Relaxed surfaces of MoH2 (Fm-3m)

Miller indices refer to the conventional cell with roughly a = 4.4 Å. A slab's termination, or an adsorbate's site, needn't be the most stable one. Unless it was free, the lattice is the bulk crystal's, which may come from another functional.

A (111) slab (12 H and 6 Mo atoms), relaxed in r2SCAN:
18
Lattice="3.1072 0 0 -1.5536 2.6909 0 0 0 28.5336" pbc="T T F"
H 1.554 0.897 7.163
Mo 0 0 8.03
H 0 1.794 8.526
H 0 0 9.831
Mo 0 1.794 10.44
H 1.554 0.897 11.099
H 0 1.794 12.35
Mo 1.554 0.897 13.007
H 0 0 13.63
H 1.554 0.897 14.904
Mo 0 0 15.526
H 0 1.794 16.183
H 0 0 17.434
Mo 0 1.794 18.094
H 1.554 0.897 18.703
H 0 1.794 20.008
Mo 1.554 0.897 20.503
H 0 0 21.371
